Relaxed structures: P63/mmc Co(10-10) on Fm-3m Co2MnGa(100)

5 cells of Co(10-10) on 3 of Co2MnGa(100), with [0001] along [011]; the film is strained by +0.0% and −2.6% in the plane and +1.5% along its normal. The learned potential PET-MAD placed the film on the substrate, for up to three pairs of terminations. DFT then relaxed up to 6 Å on each side of the interface, with the rest of the substrate held and the rest of the film rigid, and the same atoms of each slab alone.

The strained slab of P63/mmc Co(10-10) alone (Co60), relaxed in r2SCAN+rVV10:
60
Lattice="4.0022 0 0 0 12.0065 0 0 0 25.6" pbc="T T F"
Co 3.289 1.003 7.092
Co 3.289 3.404 7.092
Co 3.289 5.806 7.092
Co 3.289 8.207 7.092
Co 3.289 10.608 7.092
Co 1.288 2.204 7.758
Co 1.288 4.605 7.758
Co 1.288 7.006 7.758
Co 1.288 9.407 7.758
Co 1.288 11.809 7.758
Co 3.289 2.204 9.169
Co 3.289 4.605 9.169
Co 3.289 7.006 9.169
Co 3.289 9.407 9.169
Co 3.289 11.809 9.169
Co 1.288 1.003 9.938
Co 1.288 3.404 9.938
Co 1.288 5.806 9.938
Co 1.288 8.207 9.938
Co 1.288 10.608 9.938
Co 3.289 1.003 11.344
Co 3.289 3.404 11.344
Co 3.289 5.805 11.344
Co 3.289 8.207 11.344
Co 3.289 10.608 11.344
Co 1.288 2.204 12.107
Co 1.288 4.605 12.107
Co 1.288 7.006 12.107
Co 1.288 9.407 12.107
Co 1.288 11.809 12.107
Co 3.289 2.203 13.522
Co 3.289 4.605 13.522
Co 3.289 7.006 13.522
Co 3.289 9.407 13.522
Co 3.289 11.809 13.522
Co 1.288 1.003 14.245
Co 1.288 3.404 14.245
Co 1.288 5.805 14.245
Co 1.288 8.207 14.245
Co 1.288 10.608 14.245
Co 3.289 1.003 15.689
Co 3.289 3.404 15.689
Co 3.289 5.805 15.689
Co 3.289 8.207 15.689
Co 3.289 10.608 15.689
Co 1.288 2.203 16.412
Co 1.288 4.605 16.412
Co 1.288 7.006 16.412
Co 1.288 9.407 16.412
Co 1.288 11.809 16.412
Co 3.289 2.203 17.856
Co 3.289 4.605 17.856
Co 3.289 7.006 17.856
Co 3.289 9.407 17.856
Co 3.289 11.809 17.856
Co 1.288 1.003 18.578
Co 1.288 3.404 18.578
Co 1.288 5.805 18.578
Co 1.288 8.207 18.578
Co 1.288 10.608 18.578
